Relaxed structures from a DFT study of GeH4 adsorbed on amorphous Al2O3 with 7.2 OH per nm²

They can include metastable forms and reference structures, such as a clean host or a free molecule. Learned potentials proposed many of the starting structures, and made any amorphous part.

A slab (Al36GeH18O61), relaxed in r2SCAN+rVV10 with the first 52 atoms held:
116
Lattice="10.3634 0 0 -0.0736 10.699 0 0 0 29" pbc="T T F"
H 0.559 4.656 5
H 9.607 0.713 5.199
H 5.632 10.403 5.731
O 0.467 5.129 5.829
O 9.748 10.666 5.761
H 9.216 6.821 6.071
O 5.081 10.394 6.52
H 5.85 3.325 6.611
H 1.074 0.032 6.696
O 8.667 6.339 6.703
O 9.895 2.857 6.856
O 7.309 9.059 6.923
O 7.394 1.112 7.008
O 5.21 2.731 7.013
O 2.407 3.369 7.13
Al 9.449 4.684 7.081
Al 1.776 5.05 7.104
O 2.843 6.349 7.106
Al 8.641 10.293 7.097
O 1.708 0.529 7.281
Al 1.059 2.227 7.485
Al 5.694 1.061 7.626
O 7.882 4.029 7.639
O 9.609 8.793 7.656
Al 8.473 2.212 7.85
Al 5.698 9.097 7.78
Al 8.071 7.673 7.858
O 3.776 9.044 8.201
Al 3.864 3.176 8.336
O 0.419 4.942 8.326
O 9.387 0.712 8.424
Al 3.141 7.388 8.432
O 4.031 1.361 8.509
O 6.329 7.542 8.528
Al 2.936 10.63 8.5
O 5.972 10.427 8.972
Al 6.879 4.149 9.114
O 0.801 2.328 9.245
O 5.134 4.168 9.174
Al 10.305 8.272 9.16
O 1.593 7.613 9.329
O 9.011 7.104 9.36
O 7.605 2.534 9.503
O 2.728 4.054 9.619
Al 0.226 0.58 9.739
O 4.096 6.629 9.674
Al 0.954 4.024 9.782
O 1.936 10.629 9.955
O 7.274 5.504 10.122
Al 5.875 6.843 10.183
O 9.971 9.604 10.252
Al 4.009 4.947 10.604
Al 5.886 10.121 10.64
Al 8.893 5.935 10.7
O 10.053 4.546 10.953
Al 8.015 1.818 11.089
Al 1.986 7.266 11.082
O 9.743 1.326 11.218
O 6.373 8.449 11.19
O 4.388 10.536 11.496
O 6.886 0.555 11.576
O 2.476 5.65 11.57
O 5.233 5.973 11.622
O 0.261 7.417 11.657
Al 2.554 10.396 11.683
O 4.514 3.568 11.769
Al 10.099 9.121 11.898
O 2.729 8.534 12.059
O 7.633 3.122 12.184
O 2.308 1.429 12.308
O 8.609 5.926 12.511
O 0.881 10.225 12.535
Al 0.406 1.206 12.718
Al 3.491 2.586 12.829
Al 6.009 3.333 12.782
Al 9.671 4.359 12.809
Al 7.064 8.504 12.87
Al 5.353 0.232 13.038
O 8.816 8.618 12.962
O 0.302 2.917 13.342
Al 2.265 5.355 13.314
Al 5.124 6.143 13.327
O 5.069 1.909 13.497
O 0.545 5.512 13.534
Al 9.952 7.036 13.459
H 1.245 3.252 13.662
O 2.623 3.739 13.795
O 6.487 7.145 13.805
O 6.63 9.991 13.781
O 6.041 4.715 13.919
O 3.487 6.572 13.884
Al 2.842 8.338 13.932
O 3.918 9.953 13.898
O 9.42 0.919 13.95
Al 7.636 5.629 14.093
O 0.972 8.044 14.164
O 8.65 4.138 14.344
Al 8.05 10.646 14.653
Al 9.158 2.513 14.863
O 8.85 6.737 14.943
H 3.932 10.043 14.868
H 0.811 8.414 15.041
H 2.056 1.032 15.15
O 7.599 1.554 15.345
H 8.569 7.583 15.349
O 2.965 8.644 15.691
O 8.495 9.41 15.789
H 6.915 1.783 15.974
O 10.111 2.516 16.297
H 2.944 7.912 16.306
H 4.044 0.799 16.581
Ge 2.589 1.291 16.551
H 0.089 3.35 16.619
H 8.933 9.659 16.604
H 2.6 2.778 16.856
H 1.792 0.518 17.583

A slab (Al36GeH18O61), relaxed in r2SCAN+rVV10 with the first 52 atoms held:
116
Lattice="10.3634 0 0 -0.0736 10.699 0 0 0 29" pbc="T T F"
H 0.559 4.656 5
H 9.607 0.713 5.199
H 5.632 10.403 5.731
O 0.467 5.129 5.829
O 9.748 10.666 5.761
H 9.216 6.821 6.071
O 5.081 10.394 6.52
H 5.85 3.325 6.611
H 1.074 0.032 6.696
O 8.667 6.339 6.703
O 9.895 2.857 6.856
O 7.309 9.059 6.923
O 7.394 1.112 7.008
O 5.21 2.731 7.013
O 2.407 3.369 7.13
Al 9.449 4.684 7.081
Al 1.776 5.05 7.104
O 2.843 6.349 7.106
Al 8.641 10.293 7.097
O 1.708 0.529 7.281
Al 1.059 2.227 7.485
Al 5.694 1.061 7.626
O 7.882 4.029 7.639
O 9.609 8.793 7.656
Al 8.473 2.212 7.85
Al 5.698 9.097 7.78
Al 8.071 7.673 7.858
O 3.776 9.044 8.201
Al 3.864 3.176 8.336
O 0.419 4.942 8.326
O 9.387 0.712 8.424
Al 3.141 7.388 8.432
O 4.031 1.361 8.509
O 6.329 7.542 8.528
Al 2.936 10.63 8.5
O 5.972 10.427 8.972
Al 6.879 4.149 9.114
O 0.801 2.328 9.245
O 5.134 4.168 9.174
Al 10.305 8.272 9.16
O 1.593 7.613 9.329
O 9.011 7.104 9.36
O 7.605 2.534 9.503
O 2.728 4.054 9.619
Al 0.226 0.58 9.739
O 4.096 6.629 9.674
Al 0.954 4.024 9.782
O 1.936 10.629 9.955
O 7.274 5.504 10.122
Al 5.875 6.843 10.183
O 9.971 9.604 10.252
Al 4.009 4.947 10.604
Al 5.887 10.121 10.64
Al 8.893 5.935 10.7
O 10.054 4.546 10.953
Al 8.016 1.817 11.088
Al 1.987 7.267 11.082
O 9.744 1.326 11.218
O 6.373 8.449 11.191
O 4.388 10.537 11.494
O 6.887 0.554 11.576
O 2.477 5.65 11.57
O 5.234 5.973 11.622
O 0.263 7.418 11.658
Al 2.554 10.397 11.684
O 4.514 3.567 11.768
Al 10.099 9.122 11.898
O 2.73 8.534 12.06
O 7.632 3.122 12.183
O 2.308 1.429 12.31
O 8.61 5.927 12.511
O 0.881 10.226 12.535
Al 0.405 1.206 12.718
Al 3.492 2.586 12.83
Al 6.01 3.334 12.781
Al 9.673 4.361 12.808
Al 7.064 8.504 12.87
Al 5.353 0.232 13.037
O 8.816 8.618 12.962
O 0.302 2.917 13.341
Al 2.266 5.356 13.314
Al 5.124 6.143 13.326
O 5.07 1.909 13.496
O 0.546 5.512 13.534
Al 9.954 7.037 13.459
H 1.244 3.252 13.662
O 2.626 3.74 13.795
O 6.488 7.145 13.805
O 6.629 9.991 13.781
O 9.418 0.92 13.95
O 6.042 4.715 13.918
O 3.488 6.573 13.883
Al 2.843 8.339 13.933
O 3.918 9.956 13.897
Al 7.637 5.629 14.091
O 0.973 8.045 14.165
O 8.651 4.138 14.343
Al 8.048 10.648 14.654
Al 9.155 2.514 14.864
O 8.851 6.737 14.942
H 3.931 10.052 14.866
H 0.813 8.411 15.044
H 2.041 1 15.157
O 7.594 1.556 15.342
H 8.569 7.582 15.349
O 2.97 8.642 15.691
O 8.496 9.413 15.79
H 6.911 1.784 15.973
O 10.109 2.516 16.296
H 2.962 7.907 16.304
H 4.028 0.765 16.588
Ge 2.573 1.259 16.559
H 0.087 3.348 16.622
H 8.94 9.664 16.601
H 2.589 2.746 16.864
H 1.777 0.485 17.591

A slab (Al36GeH18O61), relaxed in r2SCAN+rVV10 with the first 52 atoms held:
116
Lattice="10.3634 0 0 -0.0736 10.699 0 0 0 29" pbc="T T F"
H 0.559 4.656 5
H 9.607 0.713 5.199
H 5.632 10.403 5.731
O 0.467 5.129 5.829
O 9.748 10.666 5.761
H 9.216 6.821 6.071
O 5.081 10.394 6.52
H 5.85 3.325 6.611
H 1.074 0.032 6.696
O 8.667 6.339 6.703
O 9.895 2.857 6.856
O 7.309 9.059 6.923
O 7.394 1.112 7.008
O 5.21 2.731 7.013
O 2.407 3.369 7.13
Al 9.449 4.684 7.081
Al 1.776 5.05 7.104
O 2.843 6.349 7.106
Al 8.641 10.293 7.097
O 1.708 0.529 7.281
Al 1.059 2.227 7.485
Al 5.694 1.061 7.626
O 7.882 4.029 7.639
O 9.609 8.793 7.656
Al 8.473 2.212 7.85
Al 5.698 9.097 7.78
Al 8.071 7.673 7.858
O 3.776 9.044 8.201
Al 3.864 3.176 8.336
O 0.419 4.942 8.326
O 9.387 0.712 8.424
Al 3.141 7.388 8.432
O 4.031 1.361 8.509
O 6.329 7.542 8.528
Al 2.936 10.63 8.5
O 5.972 10.427 8.972
Al 6.879 4.149 9.114
O 0.801 2.328 9.245
O 5.134 4.168 9.174
Al 10.305 8.272 9.16
O 1.593 7.613 9.329
O 9.011 7.104 9.36
O 7.605 2.534 9.503
O 2.728 4.054 9.619
Al 0.226 0.58 9.739
O 4.096 6.629 9.674
Al 0.954 4.024 9.782
O 1.936 10.629 9.955
O 7.274 5.504 10.122
Al 5.875 6.843 10.183
O 9.971 9.604 10.252
Al 4.009 4.947 10.604
Al 5.886 10.121 10.64
Al 8.893 5.935 10.7
O 10.054 4.546 10.953
Al 8.015 1.818 11.089
Al 1.986 7.267 11.082
O 9.744 1.327 11.217
O 6.373 8.449 11.191
O 4.388 10.537 11.495
O 6.887 0.554 11.576
O 2.477 5.65 11.57
O 5.233 5.973 11.622
O 0.263 7.418 11.658
Al 2.553 10.397 11.684
O 4.513 3.568 11.769
Al 10.098 9.122 11.898
O 2.73 8.535 12.06
O 7.631 3.121 12.183
O 2.308 1.429 12.311
O 8.61 5.927 12.511
O 0.88 10.226 12.534
Al 0.405 1.206 12.718
Al 3.491 2.586 12.831
Al 6.009 3.334 12.782
Al 9.673 4.362 12.809
Al 7.064 8.505 12.871
Al 5.352 0.232 13.037
O 8.815 8.618 12.962
O 0.302 2.917 13.343
Al 2.266 5.356 13.314
Al 5.124 6.143 13.327
O 5.069 1.909 13.497
O 0.546 5.513 13.535
Al 9.953 7.038 13.459
H 1.245 3.252 13.663
O 2.624 3.74 13.796
O 6.487 7.145 13.805
O 6.629 9.991 13.782
O 9.417 0.92 13.949
O 6.042 4.715 13.918
O 3.488 6.573 13.883
Al 2.843 8.339 13.934
O 3.918 9.955 13.898
Al 7.637 5.629 14.092
O 0.973 8.046 14.165
O 8.651 4.139 14.343
Al 8.048 10.648 14.654
Al 9.155 2.514 14.863
O 8.85 6.737 14.943
H 3.932 10.052 14.867
H 0.811 8.415 15.043
H 2.04 0.998 15.162
O 7.595 1.557 15.343
H 8.569 7.582 15.35
O 2.97 8.641 15.692
O 8.499 9.414 15.789
H 6.913 1.786 15.974
O 10.106 2.515 16.297
H 2.952 7.907 16.304
H 4.022 0.748 16.602
Ge 2.569 1.246 16.567
H 0.094 3.345 16.617
H 8.939 9.666 16.602
H 2.588 2.732 16.883
H 1.765 0.469 17.591
